Relaxed structures from a DFT study of these cases:
- bis(cyclopentadienyl)ruthenium adsorbed on a full inhibitor layer of acetylacetone (enol) (bound by Hacac + NH2* → C5H7O2* + NH3; 3.4 per nm²) on amorphous Si3N4 with 4.3 NH2 and 4.3 NH per nm²
- the reaction N-H* + RuCp2 → N-Ru(C5H5)* + CpH (RuCp2 = bis(cyclopentadienyl)ruthenium) at a full inhibitor layer of acetylacetone (enol) (bound by Hacac + NH2* → C5H7O2* + NH3; 3.4 per nm²) on amorphous Si3N4 with 4.3 NH2 and 4.3 NH per nm²
- the reaction [C5H7O2]* + RuCp2 → C5H5* + [C5H7O2]Ru(C5H5) (RuCp2 = bis(cyclopentadienyl)ruthenium) at a full inhibitor layer of acetylacetone (enol) (bound by Hacac + NH2* → C5H7O2* + NH3; 3.4 per nm²) on amorphous Si3N4 with 4.3 NH2 and 4.3 NH per nm²
- bis(cyclopentadienyl)ruthenium adsorbed on a full inhibitor layer of acetylacetone (enol) (bound by Hacac + NH2* → C5H7O2* + NH3; 3.4 per nm²), less one molecule per cell, on amorphous Si3N4 with 4.3 NH2 and 4.3 NH per nm²
- the reaction N-H* + RuCp2 → N-Ru(C5H5)* + CpH (RuCp2 = bis(cyclopentadienyl)ruthenium) at a full inhibitor layer of acetylacetone (enol) (bound by Hacac + NH2* → C5H7O2* + NH3; 3.4 per nm²), less one molecule per cell, on amorphous Si3N4 with 4.3 NH2 and 4.3 NH per nm²
- the reaction [C5H7O2]* + RuCp2 → C5H5* + [C5H7O2]Ru(C5H5) (RuCp2 = bis(cyclopentadienyl)ruthenium) at a full inhibitor layer of acetylacetone (enol) (bound by Hacac + NH2* → C5H7O2* + NH3; 3.4 per nm²), less one molecule per cell, on amorphous Si3N4 with 4.3 NH2 and 4.3 NH per nm²

They can include metastable forms and reference structures, such as a clean host or a free molecule. Learned potentials proposed many of the starting structures, and made any amorphous part.

A slab (C25H53N43O6RuSi31), relaxed in r2SCAN+rVV10 with the first 39 atoms held:
159
Lattice="10.7284 0 0 0.5929 10.8538 0 0 0 27.5" pbc="T T F"
H 2.188 4.547 6
H 5.754 2.33 6.18
H 10.494 4.261 6.169
H 3.997 7.335 6.398
H 6.981 8.052 6.417
H 3.483 2.948 6.589
H 6.258 10.457 6.727
H 5.228 4.859 6.786
Si 1.007 4.577 6.898
H 1.956 8.568 7.009
H 10.335 1.802 7.178
N 3.734 6.919 7.282
Si 5.192 1.868 7.478
N 3.711 2.662 7.536
N 8.811 6.255 7.483
H 2.967 10.382 7.474
N 5.474 0.144 7.553
H 8.732 0.884 7.605
H 11.187 8.916 7.608
N 0.959 6.191 7.706
Si 7.428 7.49 7.714
N 8.138 0.096 7.828
Si 4.791 5.75 7.882
Si 2.231 7.385 7.867
N 10.335 8.554 8.019
N 1.193 3.546 8.275
Si 10.277 6.88 8.401
N 3.258 10.443 8.433
Si 10.619 2.415 8.501
N 6.178 6.616 8.522
Si 6.697 0.455 8.707
N 6.376 2.136 8.839
Si 2.889 3.427 8.774
Si 9.291 9.658 8.783
Si 8.696 4.95 8.914
N 7.897 8.588 8.904
N 9.094 3.269 8.985
N 3.942 4.813 9.137
N 2.371 7.853 9.543
N 0.55 1.139 9.549
Si 2.268 0.796 9.614
Si 3.491 9.26 9.631
Si 7.498 3.024 9.843
N 9.78 5.978 9.792
N 7.275 4.739 9.896
N 3.068 2.271 10.009
N 4.986 8.624 10.005
Si 6.643 8.922 10.039
Si 6.425 6.196 10.217
N 7.107 10.534 10.336
N 9.653 10.546 10.297
Si 3.934 5.088 10.83
N 3.433 10.561 10.803
Si 10.537 0.266 10.879
Si 1.972 7.075 11.104
N 7.04 7.586 11.101
N 2.314 5.344 11.316
N 5.016 6.285 11.25
Si 10.02 5.766 11.449
N 7.789 2.448 11.458
Si 8.437 10.364 11.496
Si 3.659 2.45 11.631
N 4.644 3.787 11.608
Si 4.72 7.949 11.626
N 0.983 9.684 11.593
N 0.388 7.056 11.739
N 10.496 4.119 11.788
N 3.048 7.997 12.14
N 4.736 1.266 12.239
N 10.497 1.361 12.245
Si 9.425 2.765 12.288
Si 1.41 4.238 12.329
N 8.989 8.88 12.303
Si 4.38 10.707 12.258
Si 10.655 8.581 12.405
H 5.126 3.978 12.485
N 8.717 6.04 12.548
Si 7.963 7.547 12.51
Si 6.457 1.752 12.556
N 2.211 2.72 12.603
N 5.266 9.282 12.594
Si 2.147 9.365 12.84
N 7.385 0.368 12.898
Si 1.266 1.379 13.201
N 2.939 10.84 13.307
H 8.93 5.642 13.46
H 5.795 9.287 13.458
H 7.781 10.64 13.707
N 6.206 2.857 13.837
H 3.578 6.152 13.793
N 9.064 3.098 13.935
O 1.148 4.913 13.85
H 6.286 5.388 13.909
N 0.868 8.8 13.857
O 7.197 7.861 13.955
H 7.077 3.242 14.196
H 9.661 3.786 14.387
H 3.743 4.484 14.355
H 9.027 2.27 14.517
H 5.616 2.519 14.587
C 3.352 5.471 14.62
H 0.951 8.125 14.606
H 9.558 0.074 14.809
O 0.736 1.623 14.755
C 1.884 5.413 14.828
C 6.583 5.753 14.894
C 6.546 7.228 14.927
H 7.609 5.419 15.074
O 6.291 10.181 15.232
H 3.402 1.77 15.327
O 9.741 5.5 15.497
H 3.852 5.831 15.515
H 5.947 5.311 15.654
C 1.402 1.312 15.89
C 5.907 7.93 15.902
C 9.878 10.826 15.859
H 2.488 3.13 15.994
C 1.306 5.842 15.986
C 5.818 9.368 16.033
H 9.085 10.086 15.962
C 2.675 2.058 16.095
H 8.928 0.943 16.22
C 10.624 5.809 16.306
H 7.932 3.529 16.373
H 5.424 7.341 16.672
C 11.06 10.413 16.691
C 0.932 0.403 16.769
H 1.977 6.21 16.753
H 6.63 1.201 16.861
H 3.104 1.866 17.076
C 7.214 3.347 17.159
H 4.014 9.526 17.167
C 5.056 9.851 17.241
H 4.499 0.081 17.292
C 6.533 2.118 17.425
O 11.011 9.399 17.384
H 1.55 0.203 17.637
C 10.244 6.198 17.708
H 10.062 7.277 17.723
H 9.336 5.67 17.997
C 6.779 4.312 18.121
H 7.101 5.341 18.176
H 5.465 9.417 18.157
H 11.042 5.997 18.423
H 10.614 2.519 18.544
C 5.688 2.324 18.561
H 5.05 1.585 19.024
C 5.837 3.679 18.989
H 9.352 0.199 19.09
Ru 7.758 2.662 19.145
C 9.908 2.357 19.345
C 9.235 1.128 19.627
H 5.33 4.142 19.822
C 9.479 3.325 20.303
H 9.805 4.353 20.355
C 8.391 1.34 20.76
H 7.753 0.602 21.221
C 8.54 2.698 21.177
H 8.036 3.168 22.008

A slab (C25H53N43O6RuSi31), relaxed in r2SCAN+rVV10 with the first 39 atoms held:
159
Lattice="10.7284 0 0 0.5929 10.8538 0 0 0 27.5" pbc="T T F"
H 2.188 4.547 6
H 5.754 2.33 6.18
H 10.494 4.261 6.169
H 3.997 7.335 6.398
H 6.981 8.052 6.417
H 3.483 2.948 6.589
H 6.258 10.457 6.727
H 5.228 4.859 6.786
Si 1.007 4.577 6.898
H 1.956 8.568 7.009
H 10.335 1.802 7.178
N 3.734 6.919 7.282
Si 5.192 1.868 7.478
N 3.711 2.662 7.536
N 8.811 6.255 7.483
H 2.967 10.382 7.474
N 5.474 0.144 7.553
H 8.732 0.884 7.605
H 11.187 8.916 7.608
N 0.959 6.191 7.706
Si 7.428 7.49 7.714
N 8.138 0.096 7.828
Si 4.791 5.75 7.882
Si 2.231 7.385 7.867
N 10.335 8.554 8.019
N 1.193 3.546 8.275
Si 10.277 6.88 8.401
N 3.258 10.443 8.433
Si 10.619 2.415 8.501
N 6.178 6.616 8.522
Si 6.697 0.455 8.707
N 6.376 2.136 8.839
Si 2.889 3.427 8.774
Si 9.291 9.658 8.783
Si 8.696 4.95 8.914
N 7.897 8.588 8.904
N 9.094 3.269 8.985
N 3.942 4.813 9.137
N 2.371 7.853 9.543
N 0.547 1.137 9.548
Si 2.265 0.795 9.613
Si 3.491 9.26 9.631
Si 7.499 3.025 9.841
N 9.782 5.975 9.792
N 7.275 4.739 9.893
N 3.066 2.269 10.007
N 4.986 8.626 10.008
Si 6.644 8.922 10.04
Si 6.426 6.197 10.218
N 7.106 10.534 10.338
N 9.65 10.538 10.301
Si 3.935 5.09 10.828
N 3.431 10.561 10.804
Si 10.534 0.265 10.88
Si 1.969 7.075 11.105
N 7.039 7.589 11.102
N 2.314 5.345 11.311
N 5.016 6.285 11.251
N 7.796 2.448 11.452
Si 10.017 5.765 11.451
Si 8.435 10.36 11.502
Si 3.661 2.449 11.627
N 4.642 3.788 11.601
Si 4.721 7.949 11.629
N 0.977 9.685 11.598
N 0.385 7.056 11.742
N 10.503 4.124 11.802
N 3.047 7.995 12.14
N 4.738 1.267 12.238
N 10.497 1.362 12.243
Si 9.427 2.768 12.29
Si 1.42 4.239 12.332
N 8.981 8.876 12.321
Si 4.382 10.707 12.258
Si 10.65 8.579 12.411
Si 6.462 1.757 12.548
H 5.146 3.977 12.467
N 8.705 6.032 12.54
Si 7.952 7.538 12.519
N 2.214 2.716 12.601
N 5.266 9.282 12.599
Si 2.146 9.363 12.838
N 7.392 0.377 12.899
Si 1.266 1.377 13.193
N 2.938 10.839 13.305
H 8.91 5.627 13.45
H 5.778 9.285 13.475
H 7.776 10.651 13.707
N 6.206 2.887 13.805
H 3.664 6.12 13.8
N 9.062 3.107 13.934
O 1.206 4.913 13.856
N 0.873 8.791 13.861
O 7.159 7.818 13.955
H 7.066 3.264 14.197
H 6.286 5.341 14.159
H 9.652 3.802 14.383
H 3.785 4.458 14.378
H 9.009 2.287 14.525
H 5.556 2.601 14.523
C 3.415 5.455 14.634
H 0.983 8.08 14.572
O 0.723 1.612 14.748
C 1.942 5.44 14.819
H 9.659 0.016 14.862
C 6.626 7.242 15.029
C 6.665 5.766 15.09
H 3.389 1.618 15.246
H 7.702 5.436 15.209
O 6.364 10.215 15.195
O 9.804 5.645 15.352
H 3.917 5.815 15.528
C 1.379 1.345 15.894
H 2.627 3.065 15.928
H 6.097 5.379 15.932
C 1.347 5.966 15.929
C 9.858 10.799 15.873
C 2.719 1.981 16.033
C 6.091 8.002 16.028
H 9.17 9.957 15.951
H 8.702 0.857 16.097
C 6.014 9.445 16.098
C 10.647 6.06 16.154
H 6.725 1.811 16.334
H 2.001 6.377 16.688
C 0.847 0.578 16.872
H 5.705 7.451 16.876
C 10.933 10.655 16.912
H 3.157 1.746 16.999
H 9.048 3.073 16.971
C 6.848 2.61 17.051
H 4.344 10.142 17.2
C 8.073 3.27 17.391
C 10.213 6.732 17.425
C 5.42 10.015 17.363
H 9.127 6.726 17.492
H 10.568 7.767 17.462
H 5.263 0.139 17.571
H 1.451 0.454 17.764
H 4.759 2.925 17.81
C 5.803 3.195 17.836
O 10.765 9.888 17.861
H 5.551 9.357 18.221
H 10.647 6.225 18.293
C 7.782 4.252 18.389
C 6.381 4.207 18.664
H 8.497 4.908 18.858
H 8.221 10.24 18.878
Ru 7.276 2.28 19.155
H 5.852 4.828 19.371
C 7.604 0.173 19.617
H 9.745 0.789 19.681
C 8.739 0.925 20.044
H 5.456 0.274 20.253
C 6.466 0.643 20.342
C 8.304 1.862 21.029
C 6.898 1.689 21.215
H 8.928 2.577 21.544
H 6.274 2.244 21.898

A slab (C15H43N43O6Si31), relaxed in r2SCAN+rVV10 with the first 39 atoms held:
138
Lattice="10.7284 0 0 0.5929 10.8538 0 0 0 27.5" pbc="T T F"
H 2.188 4.547 6
H 5.754 2.33 6.18
H 10.494 4.261 6.169
H 3.997 7.335 6.398
H 6.981 8.052 6.417
H 3.483 2.948 6.589
H 6.258 10.457 6.727
H 5.228 4.859 6.786
Si 1.007 4.577 6.898
H 1.956 8.568 7.009
H 10.335 1.802 7.178
N 3.734 6.919 7.282
Si 5.192 1.868 7.478
N 3.711 2.662 7.536
N 8.811 6.255 7.483
H 2.967 10.382 7.474
N 5.474 0.144 7.553
H 8.732 0.884 7.605
H 11.187 8.916 7.608
N 0.959 6.191 7.706
Si 7.428 7.49 7.714
N 8.138 0.096 7.828
Si 4.791 5.75 7.882
Si 2.231 7.385 7.867
N 10.335 8.554 8.019
N 1.193 3.546 8.275
Si 10.277 6.88 8.401
N 3.258 10.443 8.433
Si 10.619 2.415 8.501
N 6.178 6.616 8.522
Si 6.697 0.455 8.707
N 6.376 2.136 8.839
Si 2.889 3.427 8.774
Si 9.291 9.658 8.783
Si 8.696 4.95 8.914
N 7.897 8.588 8.904
N 9.094 3.269 8.985
N 3.942 4.813 9.137
N 2.371 7.853 9.543
N 0.548 1.138 9.549
Si 2.267 0.796 9.614
Si 3.491 9.26 9.63
Si 7.499 3.025 9.842
N 9.781 5.976 9.792
N 7.274 4.739 9.893
N 3.068 2.27 10.008
N 4.985 8.625 10.004
Si 6.643 8.922 10.039
Si 6.425 6.196 10.216
N 7.106 10.533 10.337
N 9.652 10.539 10.3
Si 3.935 5.09 10.829
N 3.432 10.561 10.803
Si 10.535 0.266 10.881
Si 1.969 7.076 11.105
N 7.041 7.587 11.099
N 2.314 5.346 11.313
N 5.016 6.286 11.251
N 7.792 2.453 11.457
Si 10.018 5.765 11.451
Si 8.436 10.358 11.5
Si 3.661 2.45 11.629
N 4.645 3.789 11.607
Si 4.718 7.949 11.626
N 0.979 9.684 11.597
N 0.385 7.056 11.743
N 10.502 4.122 11.798
N 3.046 7.998 12.139
N 4.739 1.267 12.238
N 10.498 1.362 12.246
Si 9.428 2.768 12.291
Si 1.418 4.24 12.332
N 8.982 8.874 12.317
Si 4.382 10.707 12.257
Si 10.651 8.579 12.412
H 5.13 3.983 12.481
N 8.707 6.03 12.543
Si 7.954 7.536 12.514
Si 6.462 1.755 12.552
N 2.215 2.719 12.601
N 5.265 9.282 12.593
Si 2.145 9.365 12.841
N 7.394 0.374 12.897
Si 1.267 1.38 13.198
N 2.939 10.841 13.305
H 8.923 5.635 13.455
H 5.796 9.29 13.458
H 7.782 10.649 13.706
N 6.212 2.863 13.835
H 3.605 6.176 13.775
N 9.064 3.103 13.937
O 1.186 4.915 13.855
N 0.869 8.799 13.862
O 7.163 7.82 13.951
H 6.29 5.332 14.126
H 7.088 3.234 14.199
H 9.658 3.795 14.385
H 3.781 4.523 14.373
H 9.027 2.278 14.523
H 5.618 2.509 14.574
C 3.383 5.513 14.617
H 0.965 8.11 14.597
O 0.738 1.623 14.754
C 1.913 5.454 14.818
H 9.6 0.029 14.885
C 6.589 7.243 15.001
C 6.64 5.767 15.065
H 3.411 1.737 15.248
H 7.677 5.45 15.211
O 6.343 10.208 15.156
O 9.772 5.603 15.388
H 3.879 5.901 15.503
C 1.42 1.354 15.889
H 2.562 3.142 15.909
H 6.041 5.381 15.887
C 1.319 5.931 15.949
C 9.896 10.843 15.932
C 2.72 2.068 16.032
C 6.007 8.001 15.974
C 5.936 9.444 16.038
H 9.125 10.086 16.068
H 8.898 0.969 16.207
C 10.623 5.942 16.218
H 1.972 6.331 16.715
C 0.946 0.51 16.828
H 5.584 7.456 16.807
C 11.067 10.527 16.823
H 3.17 1.879 17.004
H 4.197 10.088 17.062
C 5.272 10.02 17.263
H 5.057 0.17 17.444
C 10.203 6.423 17.577
H 10.369 7.504 17.643
O 11.013 9.585 17.608
H 1.573 0.354 17.699
H 9.148 6.21 17.735
H 5.407 9.397 18.147
H 10.805 5.96 18.362

A slab (C25H53N43O6RuSi31), relaxed in r2SCAN+rVV10 with the first 39 atoms held:
159
Lattice="10.7284 0 0 0.5929 10.8538 0 0 0 27.5" pbc="T T F"
H 2.188 4.547 6
H 5.754 2.33 6.18
H 10.494 4.261 6.169
H 3.997 7.335 6.398
H 6.981 8.052 6.417
H 3.483 2.948 6.589
H 6.258 10.457 6.727
H 5.228 4.859 6.786
Si 1.007 4.577 6.898
H 1.956 8.568 7.009
H 10.335 1.802 7.178
N 3.734 6.919 7.282
Si 5.192 1.868 7.478
N 3.711 2.662 7.536
N 8.811 6.255 7.483
H 2.967 10.382 7.474
N 5.474 0.144 7.553
H 8.732 0.884 7.605
H 11.187 8.916 7.608
N 0.959 6.191 7.706
Si 7.428 7.49 7.714
N 8.138 0.096 7.828
Si 4.791 5.75 7.882
Si 2.231 7.385 7.867
N 10.335 8.554 8.019
N 1.193 3.546 8.275
Si 10.277 6.88 8.401
N 3.258 10.443 8.433
Si 10.619 2.415 8.501
N 6.178 6.616 8.522
Si 6.697 0.455 8.707
N 6.376 2.136 8.839
Si 2.889 3.427 8.774
Si 9.291 9.658 8.783
Si 8.696 4.95 8.914
N 7.897 8.588 8.904
N 9.094 3.269 8.985
N 3.942 4.813 9.137
N 2.371 7.853 9.543
Si 2.259 0.797 9.615
N 0.538 1.136 9.556
Si 3.484 9.264 9.635
N 9.795 5.966 9.782
Si 7.496 3.026 9.851
N 7.274 4.741 9.894
N 3.069 2.269 10.007
N 4.987 8.644 10.012
Si 6.645 8.922 10.037
Si 6.428 6.2 10.215
N 7.105 10.532 10.343
N 9.647 10.516 10.317
Si 3.937 5.09 10.824
N 3.417 10.564 10.806
Si 10.523 0.274 10.898
Si 1.969 7.076 11.099
N 7.042 7.592 11.097
N 5.013 6.292 11.239
N 2.319 5.348 11.314
Si 10.033 5.757 11.441
N 7.782 2.464 11.473
Si 8.421 10.346 11.513
Si 3.667 2.439 11.627
N 4.651 3.787 11.613
Si 4.712 7.958 11.62
N 0.967 9.701 11.634
N 11.11 7.062 11.723
N 10.531 4.118 11.779
N 3.041 8.001 12.126
N 4.746 1.252 12.22
N 10.487 1.38 12.256
Si 9.421 2.792 12.294
Si 1.429 4.232 12.331
Si 4.386 10.697 12.252
Si 10.654 8.568 12.421
N 8.969 8.865 12.379
H 5.018 4.024 12.529
N 8.728 6.031 12.518
Si 7.933 7.513 12.523
Si 6.448 1.779 12.607
N 2.226 2.712 12.6
N 5.279 9.272 12.617
N 7.382 0.379 12.902
Si 2.154 9.359 12.857
Si 1.269 1.383 13.202
H 8.596 5.287 13.205
N 2.944 10.842 13.316
H 3.584 6.09 13.408
H 5.246 9.044 13.62
H 6.661 3.731 13.732
H 7.926 10.671 13.737
N 6.23 2.832 13.937
N 9.045 3.351 13.866
O 1.221 4.875 13.892
O 7.008 7.573 13.935
N 0.896 8.742 13.866
H 3.891 4.587 14.305
H 8.378 2.851 14.437
H 9.822 3.674 14.438
C 3.464 5.596 14.367
H 1.037 8.027 14.568
H 10.396 10.673 14.624
O 0.686 1.66 14.722
C 2.037 5.477 14.742
H 9.496 8.099 14.881
H 4.002 6.169 15.11
H 9.142 6.398 15.162
C 7.436 7.673 15.205
O 4.529 8.456 15.191
H 6 5.534 15.446
H 3.034 2.594 15.463
C 8.874 7.414 15.461
H 7.068 10.423 15.499
H 4.203 0.731 15.557
C 9.997 10.801 15.626
H 9.08 0.988 15.702
H 9.169 10.116 15.774
C 1.251 1.516 15.935
H 7.027 1.152 15.978
Ru 5.982 2.771 15.953
C 1.602 5.918 15.961
O 10.363 4.641 16.223
C 6.591 7.929 16.239
C 5.163 8.161 16.207
C 6.318 0.307 16.289
C 2.279 2.529 16.252
H 1.778 3.496 16.293
C 6.077 4.829 16.255
C 4.865 0.644 16.412
H 8.296 4.409 16.39
H 2.305 6.518 16.525
H 9.117 7.562 16.51
C 0.399 5.513 16.647
C 7.287 4.226 16.734
C 11.042 10.509 16.661
C 0.834 0.577 16.812
H 3.943 4.532 16.906
C 4.99 4.302 17.037
H 2.771 2.336 17.201
H 7.042 7.876 17.22
O 10.914 9.555 17.429
C 4.432 7.953 17.509
H 3.454 8.433 17.473
C 7.305 10.702 17.644
C 4.469 0.287 17.679
H 4.302 6.875 17.659
H 1.356 0.506 17.757
C 6.93 3.33 17.802
H 8.315 10.437 17.925
H 3.455 0.298 18.049
C 5.527 3.401 18.003
C 10.903 6.14 18.001
H 10.996 7.228 17.954
H 7.614 2.691 18.341
H 9.926 5.853 18.387
H 5.008 8.32 18.358
C 6.204 10.716 18.438
H 4.957 2.801 18.696
H 0.943 5.782 18.694
H 6.18 10.441 19.485

A slab (C20H47N43O6RuSi31), relaxed in r2SCAN+rVV10 with the first 39 atoms held:
148
Lattice="10.7284 0 0 0.5929 10.8538 0 0 0 27.5" pbc="T T F"
H 2.188 4.547 6
H 5.754 2.33 6.18
H 10.494 4.261 6.169
H 3.997 7.335 6.398
H 6.981 8.052 6.417
H 3.483 2.948 6.589
H 6.258 10.457 6.727
H 5.228 4.859 6.786
Si 1.007 4.577 6.898
H 1.956 8.568 7.009
H 10.335 1.802 7.178
N 3.734 6.919 7.282
Si 5.192 1.868 7.478
N 3.711 2.662 7.536
N 8.811 6.255 7.483
H 2.967 10.382 7.474
N 5.474 0.144 7.553
H 8.732 0.884 7.605
H 11.187 8.916 7.608
N 0.959 6.191 7.706
Si 7.428 7.49 7.714
N 8.138 0.096 7.828
Si 4.791 5.75 7.882
Si 2.231 7.385 7.867
N 10.335 8.554 8.019
N 1.193 3.546 8.275
Si 10.277 6.88 8.401
N 3.258 10.443 8.433
Si 10.619 2.415 8.501
N 6.178 6.616 8.522
Si 6.697 0.455 8.707
N 6.376 2.136 8.839
Si 2.889 3.427 8.774
Si 9.291 9.658 8.783
Si 8.696 4.95 8.914
N 7.897 8.588 8.904
N 9.094 3.269 8.985
N 3.942 4.813 9.137
N 2.371 7.853 9.543
Si 2.258 0.797 9.612
N 0.536 1.131 9.552
Si 3.486 9.263 9.632
Si 7.5 3.025 9.842
N 9.793 5.967 9.787
N 7.274 4.738 9.893
N 3.065 2.269 10.008
N 4.986 8.638 10.011
Si 6.645 8.919 10.038
Si 6.428 6.199 10.214
N 7.101 10.532 10.344
N 9.645 10.508 10.322
Si 3.936 5.094 10.826
N 3.423 10.566 10.8
Si 10.525 0.262 10.895
Si 1.965 7.077 11.106
N 7.054 7.585 11.088
N 5.015 6.292 11.239
N 2.318 5.349 11.318
N 7.8 2.452 11.454
Si 10.029 5.763 11.45
Si 8.416 10.349 11.519
Si 3.66 2.446 11.63
N 4.649 3.786 11.601
Si 4.701 7.953 11.621
N 0.967 9.693 11.642
N 11.105 7.067 11.734
N 10.532 4.128 11.798
N 3.036 7.994 12.139
N 4.738 1.265 12.247
N 10.493 1.373 12.247
Si 4.386 10.697 12.244
Si 9.437 2.785 12.284
Si 1.435 4.242 12.349
Si 10.642 8.573 12.435
N 8.955 8.87 12.393
H 5.079 4.013 12.494
N 8.727 6.038 12.536
Si 7.92 7.516 12.528
Si 6.451 1.795 12.573
N 2.219 2.709 12.604
N 5.288 9.276 12.598
N 7.375 0.395 12.904
Si 2.15 9.348 12.872
Si 1.269 1.369 13.193
H 8.603 5.32 13.246
N 2.949 10.831 13.304
H 3.723 6.019 13.637
H 5.228 9.033 13.593
H 6.985 3.64 13.744
H 7.848 10.684 13.733
N 6.273 2.919 13.859
N 9.065 3.294 13.872
O 1.263 4.885 13.903
O 6.96 7.563 13.916
N 0.873 8.765 13.887
H 3.897 4.339 14.189
H 9.812 3.731 14.411
H 8.531 2.685 14.477
C 3.561 5.341 14.475
H 1.01 8.052 14.594
O 0.721 1.583 14.747
C 2.123 5.278 14.837
H 10.057 10.821 14.759
H 9.357 8.305 14.948
O 4.336 8.299 15.018
H 3.371 1.563 15.207
C 7.313 7.771 15.189
H 4.165 5.677 15.313
H 9.081 6.592 15.271
C 8.75 7.602 15.525
C 9.201 0.147 15.803
Ru 5.887 2.64 15.78
C 1.379 1.191 15.858
H 9.089 1.227 15.911
H 8.858 10.498 16.048
C 2.714 1.815 16.053
H 2.608 2.903 16.074
O 10.213 4.779 16.088
C 1.704 5.597 16.096
C 4.975 8.274 16.071
C 6.408 8.087 16.163
H 6.397 5.322 16.481
H 8.944 7.793 16.577
C 0.851 0.32 16.745
H 8.436 3.569 16.682
C 0.384 5.405 16.653
C 10.883 10.493 16.707
H 2.458 6.013 16.753
C 6.334 4.325 16.894
H 3.175 1.477 16.976
C 7.416 3.38 16.987
H 6.831 8.174 17.157
H 3.188 8.589 17.211
C 4.25 8.432 17.387
C 5.162 3.712 17.473
H 4.178 4.154 17.534
O 10.682 9.536 17.453
H 1.471 0.047 17.59
C 6.893 2.195 17.614
H 7.446 1.289 17.813
C 5.527 2.42 17.938
H 10.952 7.107 17.946
H 4.662 9.277 17.947
C 10.881 6.016 18.013
H 4.401 7.546 18.011
H 4.868 1.701 18.4
H 9.898 5.734 18.386
H 0.922 5.691 18.718
